Relaxed structures: amorphous SiO2/HfO2 with an oxide layer of 75% Yb and 25% P

Each slab has the added oxide between SiO2 below and HfO2 above. Learned potentials melted, quenched and relaxed it. DFT then relaxed only its middle, for up to 12 steps.

A slab (Hf24O110P2Si24Yb6), relaxed in r2SCAN:
166
Lattice="10.5 0 0 0 10.5 0 0 0 29" pbc="T T F"
O 2.17 0.05 5.127
O 9.89 1.242 5.086
O 4.675 0.869 5.152
O 7.197 1.579 5.329
O 4.207 8.718 5.489
O 5.341 3.475 5.607
Si 0.76 0.581 5.78
Si 3.661 10.243 5.757
Si 5.706 1.906 5.872
O 4.379 6.017 5.866
O 2.787 3.875 5.969
Si 8.631 1.666 6.08
Si 4.265 4.461 6.321
Si 4.683 7.5 6.479
O 0.191 9.733 6.486
O 0.354 4.46 6.637
O 1.183 1.843 6.705
O 8.65 3.185 6.669
O 6.298 7.531 6.741
Si 1.56 3.396 6.916
O 8.454 5.859 7.044
O 8.646 0.603 7.322
Si 9.352 4.511 7.272
O 3.704 10.429 7.382
O 5.608 1.663 7.489
Si 7.62 7.162 7.628
O 8.622 8.437 7.625
Si 9.533 9.768 7.629
O 3.813 7.754 7.835
O 4.452 4.374 7.946
Si 4.726 0.668 8.412
O 2.054 3.38 8.461
O 9.582 4.357 8.869
O 10.288 10.004 9.034
Si 3.257 4.295 9.08
O 2.622 5.774 9.135
O 7.061 6.854 9.137
O 5.727 10.169 9.205
Si 3.3 7.232 9.256
O 3.84 1.426 9.543
O 2.054 8.092 9.841
O 10.218 6.607 10.098
O 4.575 7.203 10.211
Si 9.863 5 10.288
Si 6.176 7.055 10.518
O 3.814 4 10.598
Si 0.204 10.312 10.557
O 1.726 0.353 10.724
Si 0.836 7.562 10.792
Si 5.901 9.99 10.824
Si 3.248 0.824 10.943
O 0.744 4.399 10.984
O 6.54 8.546 11.123
O 9.633 0.839 11.204
O 8.694 4.628 11.264
O 6.947 0.612 11.389
O 0.137 8.899 11.358
O 4.375 10.232 11.416
O 6.325 5.897 11.582
O 1.486 6.709 12.026
O 3.175 1.98 12.084
Si 8.354 0.77 12.22
Si 3.664 3.522 12.15
Si 1.176 5.163 12.329
Yb 7.148 4.252 12.497
O 2.463 4.367 12.961
O 4.951 3.672 13.133
O 8.312 2.066 13.226
O 8.695 9.949 13.184
O 0.017 4.962 13.482
O 9.513 7.372 13.975
O 7.926 5.132 14.184
Si 8.528 8.66 14.232
O 7.049 8.099 14.252
O 6.45 0.541 14.394
Si 9.348 5.813 14.392
O 3.822 0.419 14.722
O 1.686 6.423 14.952
Yb 8.579 0.983 15.162
Yb 1.133 4.171 15.241
P 5.243 0.463 15.284
O 2.7 2.726 15.337
O 0.148 1.98 15.406
Yb 4.598 3.702 15.363
O 3.477 8.02 15.354
Hf 1.913 0.899 15.486
Yb 5.551 7.59 15.492
O 1.309 9.138 15.458
O 9.018 9.459 15.612
P 2.04 7.724 15.656
O 9.935 5.447 15.87
O 5.151 5.599 15.983
O 5.36 1.84 16.078
O 5.403 9.691 16.139
O 1.553 7.435 17.163
O 1.427 0.722 17.359
O 1.22 4.014 17.427
Yb 10.399 9.259 17.448
O 9.213 0.775 17.511
O 6.538 7.563 17.549
O 3.969 3.886 17.643
O 9.364 7.418 17.746
O 6.444 3.887 17.76
O 9.241 3.913 17.827
O 4.024 0.487 17.927
O 6.562 0.506 17.904
Hf 10.377 5.678 17.918
O 4.143 7.525 17.907
Hf 0.006 2.306 17.98
Hf 5.305 5.689 18.032
Hf 5.36 2.169 18.238
Hf 5.336 9.297 18.22
O 1.502 9.238 19.066
Hf 2.632 4.015 19.16
O 1.483 5.813 19.218
Hf 2.624 7.544 19.186
Hf 7.934 7.528 19.187
Hf 2.575 0.462 19.25
Hf 8.004 0.484 19.265
Hf 7.837 3.983 19.273
O 1.484 2.268 19.36
O 6.789 5.787 19.406
O 6.764 9.183 19.592
O 9.26 9.316 19.552
O 6.792 2.244 19.655
O 9.327 2.179 19.685
O 3.983 2.314 19.732
O 3.992 5.631 19.654
O 9.27 5.713 19.668
O 3.952 9.259 19.762
O 2.843 0.495 21.342
O 8.094 0.492 21.336
O 2.852 3.988 21.341
O 8.103 3.982 21.337
O 2.845 7.497 21.345
O 8.097 7.492 21.338
O 0.121 0.493 21.536
O 5.371 0.491 21.538
O 0.131 3.989 21.53
O 5.38 3.99 21.529
O 0.123 7.492 21.537
O 5.372 7.493 21.539
Hf 4.259 2.242 21.825
Hf 9.509 2.241 21.822
Hf 4.263 5.739 21.826
Hf 9.514 5.737 21.821
Hf 4.256 9.243 21.831
Hf 9.508 9.242 21.823
Hf 1.592 0.493 22.927
Hf 6.844 0.49 22.923
Hf 1.596 3.99 22.924
Hf 6.848 3.987 22.921
Hf 1.594 7.492 22.927
Hf 6.847 7.49 22.923
O 2.887 2.242 23.299
O 8.137 2.237 23.296
O 0.451 5.739 23.35
O 2.891 5.741 23.295
O 8.142 5.736 23.289
O 0.445 9.242 23.35
O 2.886 9.247 23.303
O 8.138 9.242 23.293
O 0.445 2.245 23.351
O 5.697 2.243 23.351
O 5.703 5.738 23.351
O 5.698 9.241 23.353

A slab (Hf24O110P2Si24Yb6), relaxed in r2SCAN:
166
Lattice="10.5 0 0 0 10.5 0 0 0 29" pbc="T T F"
O 2.688 8.373 5.097
O 5.634 8.903 5.137
O 8.114 7.74 5.194
O 8.917 5.226 5.429
O 0.233 7.231 5.419
O 9.83 2.774 5.642
O 7.098 3.295 5.846
O 2.514 5.866 5.767
Si 4.132 8.754 5.799
O 1.936 1.716 5.918
Si 9.237 6.753 5.857
Si 1.753 7.309 5.944
Si 7.04 8.724 5.941
O 4.581 2.198 6.107
Si 8.638 3.799 6.143
O 4.945 4.82 6.088
O 7.721 10.191 6.16
O 3.812 10.216 6.407
O 10.269 0.332 6.513
Si 0.407 1.832 6.469
Si 5.612 3.394 6.511
Si 3.354 1.25 6.618
Si 3.883 5.871 6.662
O 4.424 7.41 6.687
Si 8.854 0.055 7.273
O 9.16 6.843 7.48
O 6.888 8.104 7.463
O 1.863 7.658 7.564
O 8.757 3.938 7.769
O 0.353 2.418 8.007
O 8.46 1.379 8.123
O 5.71 3.415 8.115
O 3.043 1.366 8.187
O 3.432 5.638 8.217
Si 8.254 7.881 8.335
O 9.001 9.326 8.317
Si 9.342 2.672 8.601
Si 2.546 6.866 8.842
Si 4.041 1.222 9.523
O 1.281 6.223 9.63
O 4.365 10.141 9.631
Si 5.821 3.547 9.691
O 7.776 7.107 9.696
O 5.442 1.971 9.924
O 7.26 4.287 9.889
O 3.39 7.77 9.897
O 9.37 2.654 10.21
Si 7.82 5.691 10.55
O 3.126 1.719 10.747
O 4.868 4.407 10.699
Si 3.847 9.073 10.729
O 9.393 5.468 10.773
O 0.994 3.959 10.938
Si 0.535 5.544 10.896
Si 0.048 2.707 11.32
O 0.71 1.223 11.394
O 2.587 9.771 11.543
Si 2.229 0.841 11.723
O 5.053 8.846 11.809
O 6.816 5.764 11.86
O 6.814 0.451 12.041
Si 5.356 5.021 12.143
O 0.82 6.314 12.248
O 4.249 6.104 12.648
Si 6.21 9.607 12.656
O 10.05 2.948 12.834
O 7.313 8.413 13.102
O 2.654 1.432 13.22
O 5.436 3.802 13.248
Yb 6.254 1.856 13.573
Si 3.392 6.099 14.026
O 5.685 10.24 14.114
O 2.392 4.818 14.23
Yb 0.498 6.187 14.234
Si 9.431 3.174 14.293
O 0.751 0.408 14.446
O 8.216 2.05 14.415
O 9.107 4.714 14.424
O 2.442 7.37 14.371
P 8.134 8.452 14.44
O 9.001 9.718 14.35
P 2.175 0.888 14.62
O 8.994 7.216 14.644
O 3.177 10.318 14.991
O 4.477 5.84 15.233
Yb 3.736 3.7 15.512
Hf 9.457 0.722 15.597
O 2.342 2.04 15.628
O 10.25 2.666 15.611
O 7.143 8.611 15.602
O 5.465 1.861 15.761
Yb 2.715 8.595 16.113
Hf 5.857 10.077 16.157
Yb 8.602 5.418 16.393
O 0.229 5.679 16.37
O 4.78 8.536 16.68
O 7.819 0.402 16.911
O 0.755 8.306 16.858
O 0.287 0.591 17.033
Yb 5.151 6.373 17.148
O 4.936 4.149 17.261
O 7.659 3.674 17.406
O 2.404 3.926 17.443
O 7.225 6.705 17.428
Hf 1.122 2.36 17.63
Hf 6.005 2.51 17.643
O 2.814 6.982 17.618
O 2.594 10.288 17.837
Hf 0.751 6.484 18.049
O 5.564 0.429 18.061
Hf 0.579 9.566 18.387
O 9.405 5.511 18.558
O 10.123 2.971 18.658
O 9.928 7.877 18.855
Hf 7.737 0.165 19.046
O 9.595 0.069 19.153
Hf 3.776 0.436 19.239
O 4.575 2.42 19.164
Hf 3.393 4.086 19.177
O 4.493 5.78 19.247
Hf 8.096 7.083 19.2
Hf 8.498 3.812 19.266
O 2.056 2.006 19.352
O 7.234 2.089 19.539
Hf 3.466 7.521 19.467
O 1.796 5.543 19.679
O 7.192 8.869 19.669
O 4.494 9.112 19.681
O 7.198 5.392 19.826
O 1.774 8.718 19.777
O 3.018 0.226 21.362
O 8.268 0.228 21.361
O 3.013 3.736 21.359
O 8.265 3.728 21.361
O 3.02 7.228 21.359
O 8.268 7.231 21.358
O 0.492 0.23 21.556
O 5.742 0.228 21.553
O 0.489 3.729 21.556
O 5.739 3.73 21.555
O 0.495 7.231 21.551
O 5.744 7.231 21.558
Hf 1.605 1.98 21.846
Hf 6.856 1.98 21.845
Hf 1.607 5.481 21.843
Hf 6.855 5.48 21.845
Hf 1.611 8.981 21.845
Hf 6.86 8.98 21.846
Hf 4.276 0.228 22.943
Hf 9.523 0.227 22.945
Hf 4.268 3.73 22.943
Hf 9.519 3.728 22.945
Hf 4.273 7.229 22.945
Hf 9.525 7.229 22.94
O 2.979 1.985 23.314
O 8.228 1.98 23.318
O 2.976 5.483 23.32
O 8.229 5.483 23.316
O 2.984 8.979 23.319
O 8.234 8.981 23.319
O 0.168 1.978 23.372
O 5.419 1.978 23.368
O 0.169 5.48 23.366
O 5.418 5.478 23.369
O 0.175 8.978 23.368
O 5.425 8.981 23.37

A slab (Hf24O110P2Si24Yb6), relaxed in r2SCAN:
166
Lattice="10.5 0 0 0 10.5 0 0 0 30" pbc="T T F"
O 8.064 9.692 5.387
O 6.904 7.275 5.628
O 8.141 2.042 5.828
O 1.685 6.778 5.898
O 9.667 7.594 5.903
O 1.143 9.414 5.892
O 4.306 6.373 6.025
Si 8.178 8.204 6.092
O 1.596 1.596 6.206
O 2.412 4.269 6.266
Si 8.206 0.493 6.382
Si 0.683 7.931 6.426
O 10.346 3.455 6.581
Si 2.838 5.842 6.552
Si 5.647 7.048 6.681
Si 0.858 0.258 6.774
Si 1.409 3.101 6.839
O 9.749 0.4 6.896
Si 8.802 3.103 6.905
O 8.108 4.556 7.08
O 5.395 8.51 7.41
O 6.993 0.261 7.477
O 7.948 8.412 7.713
O 6.148 6.028 7.829
O 2.857 6.079 8.146
O 0.767 7.976 8.056
Si 6.639 9.309 8.145
O 8.52 2.298 8.302
O 1.36 10.481 8.297
O 1.627 2.932 8.426
Si 7.375 5.182 8.397
Si 0.899 9.18 9.147
O 6.852 3.969 9.331
O 8.489 5.962 9.291
Si 2.648 2.853 9.649
O 3.566 4.173 9.723
Si 2.853 5.661 9.732
O 6.458 9.331 9.734
Si 8.056 2.882 9.752
O 10.033 9.744 9.885
O 3.588 1.567 10.067
O 9.405 3.479 10.347
O 1.959 8.877 10.325
O 3.872 6.73 10.479
O 1.504 5.443 10.587
Si 8.587 6.405 10.836
O 7.388 1.889 10.89
O 9.732 7.527 10.958
O 1.716 2.582 11.053
O 7.132 7.076 11.152
Si 6.74 8.651 11.167
Si 9.603 9.089 11.306
Si 3.015 1.635 11.63
Yb 0.247 4.092 11.719
O 8.072 9.411 11.792
Si 4.196 7.364 11.912
O 5.301 8.571 11.932
Si 1.878 9.3 11.886
O 8.991 5.451 12.075
O 2.586 0.203 12.207
Si 7.305 2.384 12.446
O 0.325 9.394 12.365
O 3.772 2.553 12.645
O 6.502 3.828 12.567
O 2.828 8.141 12.586
O 8.747 2.793 13.099
O 4.4 6.249 13.068
O 6.468 1.378 13.434
Yb 4.675 4.082 13.64
Yb 8.122 4.659 13.81
O 0.803 3.949 14
O 0.907 7.115 14.611
Yb 2.958 7.094 14.568
O 2.938 4.915 14.913
Si 5.989 1.301 15.002
O 6.274 4.7 15.073
O 4.551 2.073 15.282
P 1.63 4.138 15.255
O 9.006 5.931 15.358
O 6.061 10.251 15.431
Si 0.001 6.479 15.734
O 6.98 2.31 15.905
O 2.021 2.906 16.05
O 3.699 8.376 15.956
O 0.826 5.071 16.27
Si 6.383 3.76 16.389
Hf 5.133 9.232 16.85
O 10.193 7.417 17.027
O 4.986 3.779 17.248
Hf 3.622 2.236 17.268
Yb 8.139 6.444 17.342
O 6.397 7.76 17.411
O 7.322 4.47 17.501
O 4.911 0.673 17.61
O 2.221 0.845 18.22
O 2.513 3.286 18.837
O 9.811 5.703 18.927
O 4.366 9.019 18.898
Yb 0.548 7.643 19.036
O 0.387 9.921 19.043
P 1.054 0.785 19.223
O 0.147 2.062 19.155
O 7.307 2.322 19.191
O 1.888 5.955 19.191
O 4.769 5.99 19.182
O 7.064 9.581 19.218
O 4.813 2.54 19.276
Hf 5.94 4.288 19.325
O 7.253 6.139 19.308
Hf 5.925 0.831 19.444
Hf 0.771 4.24 19.363
Hf 5.89 7.697 19.516
O 9.504 7.777 20.47
Hf 3.335 2.62 20.626
Hf 3.302 5.995 20.624
O 1.78 0.815 20.666
Hf 8.61 2.316 20.704
Hf 8.634 5.85 20.679
Hf 3.345 9.35 20.656
Hf 8.436 9.501 20.723
O 4.329 0.64 20.767
O 9.712 4.052 20.758
O 4.419 4.29 20.936
O 1.878 7.921 20.921
O 9.523 0.615 20.983
O 7.141 4.266 21.041
O 1.833 4.199 21.109
O 4.437 7.729 21.053
O 7.03 0.758 21.194
O 7.071 7.834 21.185
O 2.946 2.508 22.742
O 8.202 2.505 22.75
O 2.95 6.003 22.741
O 8.201 5.998 22.746
O 2.946 9.501 22.741
O 8.195 9.507 22.748
O 0.422 2.508 22.946
O 5.671 2.504 22.935
O 0.423 6.007 22.938
O 5.674 6.004 22.943
O 0.416 9.504 22.933
O 5.67 9.507 22.943
Hf 1.532 0.754 23.221
Hf 6.786 0.756 23.233
Hf 1.537 4.258 23.227
Hf 6.788 4.253 23.229
Hf 1.536 7.758 23.223
Hf 6.784 7.755 23.23
Hf 4.198 2.503 24.326
Hf 9.45 2.505 24.336
Hf 4.198 6.003 24.329
Hf 9.451 6.004 24.331
Hf 4.195 9.504 24.328
Hf 9.45 9.503 24.33
O 0.094 0.75 24.75
O 2.899 0.754 24.694
O 8.152 0.758 24.709
O 5.343 4.25 24.749
O 2.901 4.259 24.704
O 8.153 4.254 24.708
O 2.903 7.756 24.698
O 8.155 7.754 24.7
O 5.34 0.758 24.754
O 0.096 4.259 24.754
O 0.097 7.757 24.751
O 5.344 7.753 24.754

A slab (Hf24O110P2Si24Yb6), relaxed in r2SCAN:
166
Lattice="10.5 0 0 0 10.5 0 0 0 30" pbc="T T F"
O 3.106 8.949 5.438
O 0.48 10.253 5.467
O 5.95 8.423 5.59
O 4.925 0.256 5.919
O 8.492 9.428 6.026
Si 4.584 9.181 6.116
O 8.967 1.576 6.168
Si 1.683 9.349 6.161
Si 9.61 0.079 6.346
O 7.892 6.78 6.265
Si 7.364 8.308 6.434
O 0.907 7.991 6.555
O 6.48 2.259 6.682
O 8.209 4.13 6.858
O 10.202 5.732 6.977
Si 5.309 1.259 7.123
Si 8.014 2.541 7.09
Si 8.597 5.654 7.208
O 3.987 2.076 7.492
O 2.145 10.183 7.473
Si 0.682 6.831 7.633
O 4.511 8.769 7.71
O 10.131 0.107 7.903
O 2.105 6.207 8.005
O 7.072 8.589 8.017
O 5.833 0.377 8.386
Si 1.116 0.447 8.467
O 1.533 2.036 8.451
O 8.243 2.182 8.662
Si 3.064 2.583 8.69
Si 5.747 9.278 8.656
O 3.358 4.165 8.757
O 8.265 6.064 8.758
O 0.012 7.313 9.038
Si 2.675 5.5 9.325
Si 9.146 6.93 9.829
O 1.296 10.243 9.893
O 3.495 1.847 10.07
O 1.485 4.839 10.247
Si 8.234 2.399 10.268
O 3.463 6.519 10.285
O 8.346 8.229 10.333
O 5.855 9.049 10.266
O 8.705 3.881 10.654
O 9.299 1.352 10.893
O 6.777 2.219 11.001
O 9.552 6.184 11.191
Si 7.171 8.827 11.244
Si 1.379 9.797 11.434
Si 3.149 1.756 11.631
O 2.06 8.339 11.622
Si 1.592 4.455 11.816
Si 2.98 7.019 11.774
Si 9.253 4.762 11.9
O 7.728 10.146 11.99
O 2.332 0.452 12.116
O 2.504 3.15 12.117
O 10.412 9.801 12.086
Si 9.186 0.382 12.204
O 4.613 1.557 12.337
Si 5.917 2.633 12.311
O 0.161 4.125 12.416
O 5.47 4.148 12.498
O 2.251 5.761 12.543
O 6.761 7.868 12.482
O 4.284 7.298 12.611
O 8.345 4.874 13.179
Si 5.554 7.634 13.51
O 9.257 1.156 13.584
O 6.473 2.229 13.823
Yb 6.712 4.54 14.256
O 5.03 8.997 14.323
Yb 4.903 0.837 14.423
O 5.902 6.543 14.631
O 3.411 2.253 14.975
O 2.846 7.438 15.329
O 3.091 10.127 15.371
Yb 2.99 4.243 15.529
Si 3.822 8.681 15.523
Yb 9.3 1.116 15.642
O 9.87 9.595 15.859
O 1.105 4.759 16.301
O 7.302 0.595 16.434
O 6.921 4.677 16.354
O 0.761 1.622 16.495
O 7.983 8.102 16.544
O 4.921 1.099 16.608
Hf 2.678 1.165 16.624
O 9.089 2.938 16.902
Yb 6.377 6.785 16.933
O 4.692 8.575 16.874
P 9.366 8.611 16.902
O 4.002 5.296 16.97
Yb 1.833 6.729 17.072
O 10.368 7.471 17.121
P 6.211 0.951 17.394
O 2.708 3.042 17.474
Hf 0.486 3.354 17.577
Hf 7.681 4.058 18.039
O 6.449 2.249 18.198
O 9.325 9.42 18.266
O 2.897 0.22 18.411
O 8.002 6.029 18.4
O 2.609 7.999 18.629
O 5.968 10.498 18.602
Hf 3.862 4.279 18.814
O 5.853 7.663 18.825
O 9.619 4.224 18.934
O 5.83 4.787 18.921
O 2.135 5.402 18.911
Hf 4.327 8.999 18.991
O 0.852 2.35 19.554
O 3.971 2.514 19.885
Hf 9.308 6.2 20.017
Hf 2.527 1.129 20.168
O 7.896 2.58 20.208
O 0.337 7.603 20.19
Hf 9.497 9.254 20.219
Hf 6.329 1.308 20.28
Hf 6.011 6.359 20.26
Hf 2.387 6.846 20.296
O 8.171 7.793 20.412
Hf 9.795 3.087 20.605
O 4.151 7.809 20.61
O 4.102 5.326 20.667
O 4.249 10.495 20.675
O 7.719 5.195 20.849
O 0.701 10.384 20.765
O 7.714 10.47 20.75
O 0.34 4.895 20.88
O 2.435 1.225 22.375
O 5.936 1.225 22.379
O 9.436 1.226 22.378
O 2.437 6.477 22.384
O 5.936 6.473 22.382
O 9.439 6.477 22.381
O 2.439 3.95 22.574
O 5.938 3.946 22.575
O 9.439 3.95 22.579
O 2.439 9.198 22.577
O 5.939 9.196 22.573
O 9.437 9.198 22.575
Hf 0.689 5.065 22.866
Hf 4.189 5.064 22.864
Hf 7.689 5.062 22.863
Hf 0.687 10.313 22.86
Hf 4.19 10.311 22.859
Hf 7.689 10.313 22.862
Hf 2.438 2.475 23.961
Hf 5.938 2.474 23.965
Hf 9.438 2.475 23.965
Hf 2.437 7.727 23.969
Hf 5.938 7.726 23.965
Hf 9.437 7.726 23.966
O 0.688 1.18 24.332
O 4.188 1.179 24.329
O 7.689 1.179 24.336
O 0.687 6.431 24.34
O 4.189 6.43 24.337
O 7.688 6.43 24.335
O 0.691 3.62 24.388
O 4.188 3.621 24.389
O 7.687 3.62 24.39
O 0.687 8.874 24.388
O 4.189 8.872 24.389
O 7.686 8.871 24.39

A slab (Hf24O110P2Si24Yb6), relaxed in r2SCAN:
166
Lattice="10.5 0 0 0 10.5 0 0 0 29" pbc="T T F"
O 5.563 3.87 5.074
O 8.309 4.967 5.088
O 2.836 3.386 5.308
O 0.028 6.51 5.348
O 0.514 9.245 5.463
O 0.252 3.848 5.571
O 1.137 1.319 5.766
Si 7.028 4.199 5.776
Si 9.777 5.136 5.81
O 6.629 0.207 5.968
O 9.182 0.542 5.987
O 7.637 2.713 5.984
Si 1.472 2.885 6.045
Si 4.324 3.213 5.95
O 4.456 1.588 6.079
O 4.326 9.26 6.127
Si 0.607 7.782 6.178
Si 0.201 0.11 6.299
Si 5.103 0.162 6.52
Si 7.81 1.194 6.484
O 2.194 7.564 6.496
O 6.644 5.121 7.071
Si 3.623 8.075 7.066
O 4.559 6.758 7.28
O 4.365 4.037 7.373
O 9.522 5.233 7.397
O 10.154 7.907 7.501
O 1.792 2.909 7.636
Si 5.218 5.362 7.839
O 0.399 10.289 7.92
O 5.194 0.178 8.128
O 7.838 1.337 8.086
O 3.38 8.829 8.492
Si 10.381 8.952 8.733
Si 9.762 5.272 8.977
Si 1.428 3.376 9.13
O 10.356 3.776 9.299
Si 4.362 9.833 9.263
O 5.686 5.356 9.404
O 8.903 9.15 9.431
O 0.408 6.264 9.539
Si 7.491 1.792 9.61
O 2.372 4.626 9.595
O 7.521 3.391 9.662
O 8.386 5.739 9.693
O 0.954 8.783 9.855
O 1.679 2.159 10.121
Si 7.086 4.882 10.122
O 3.372 0.149 10.212
O 6.057 1.5 10.391
Si 1.725 5.867 10.442
O 5.285 9.015 10.362
O 8.542 1 10.581
Si 8.793 9.908 10.846
O 2.672 7.047 10.87
Si 2.636 1.324 11.062
O 3.843 2.197 11.704
O 6.95 4.994 11.726
Yb 1.767 8.828 11.663
O 7.504 9.308 11.731
O 1.053 5.187 11.826
Si 5.865 9.258 11.839
O 10.025 9.674 11.824
Si 5.382 1.731 11.871
O 1.789 0.518 12.12
O 5.426 0.191 12.507
O 6.033 2.848 12.837
O 5.706 8.147 13.055
Si 6.538 4.376 13.18
Si 1.168 5.673 13.335
Yb 10.498 0.472 13.452
O 1.873 7.137 13.451
O 0.4 2.596 13.731
O 5.396 5.462 13.736
Yb 7.748 9.051 14.067
O 8.464 0.597 14.201
O 10.318 6.048 14.2
O 9.749 8.83 14.231
O 1.698 9.743 14.218
O 7.701 4.308 14.291
O 1.869 4.519 14.307
Si 5.651 6.958 14.335
O 7.237 7.008 14.827
P 1.091 3.282 14.868
Hf 0.735 7.937 14.963
Yb 8.772 5.556 15.506
O 4.682 7.55 15.469
O 2.099 2.4 15.61
O 0.126 0.624 15.847
Hf 2.066 0.315 15.852
O 0.027 3.781 15.909
O 4.197 0.626 16.002
O 6.65 1.404 15.976
Hf 8.637 0.599 16.147
O 7.585 9.419 16.15
O 1.93 8.693 16.399
O 10.21 7.44 16.735
P 5.435 1.043 16.776
Yb 3.943 8.472 17.241
O 8.822 2.074 17.716
O 5.34 2.188 17.816
O 6.072 4.842 17.826
O 5.581 10.304 17.79
O 1.766 4.613 17.916
O 8.96 4.702 17.87
O 2.127 10.452 17.877
Hf 0.18 3.522 18.014
O 9.293 9.902 17.998
Hf 0.675 8.584 18.138
Yb 7.253 8.742 18.172
Hf 7.243 3.352 18.326
O 5.362 7.609 18.458
O 2.478 7.529 18.559
O 0.444 1.916 19.213
O 7.627 7.035 19.337
Hf 2.046 5.811 19.44
Hf 5.732 5.935 19.4
O 0.184 7.098 19.446
Hf 9.098 0.695 19.5
Hf 2.156 0.83 19.643
Hf 9.142 5.883 19.604
Hf 5.308 0.921 19.665
O 7.203 1.885 19.686
O 3.699 2.034 19.792
O 3.892 5.161 19.929
O 0.255 4.529 19.965
O 7.392 4.537 20.019
O 0.408 9.909 19.983
O 7.435 9.9 19.965
O 3.87 9.979 20.011
O 5.605 0.549 21.634
O 2.1 0.551 21.634
O 9.104 0.553 21.635
O 2.11 5.801 21.648
O 5.608 5.801 21.648
O 9.111 5.806 21.654
O 2.104 3.275 21.839
O 5.607 3.274 21.836
O 9.107 3.278 21.843
O 2.109 8.522 21.831
O 5.607 8.52 21.832
O 9.108 8.524 21.84
Hf 0.357 4.392 22.135
Hf 3.857 4.389 22.128
Hf 7.357 4.392 22.133
Hf 0.359 9.64 22.116
Hf 3.858 9.638 22.114
Hf 7.356 9.637 22.118
Hf 2.104 1.8 23.222
Hf 5.605 1.8 23.221
Hf 9.104 1.8 23.224
Hf 2.111 7.055 23.229
Hf 5.608 7.053 23.23
Hf 9.11 7.056 23.236
O 0.352 0.505 23.591
O 3.855 0.506 23.586
O 7.354 0.505 23.59
O 0.365 5.759 23.611
O 3.86 5.758 23.603
O 7.358 5.758 23.608
O 0.362 8.203 23.65
O 0.355 2.946 23.657
O 3.855 2.947 23.651
O 7.354 2.947 23.655
O 3.859 8.203 23.65
O 7.356 8.201 23.651
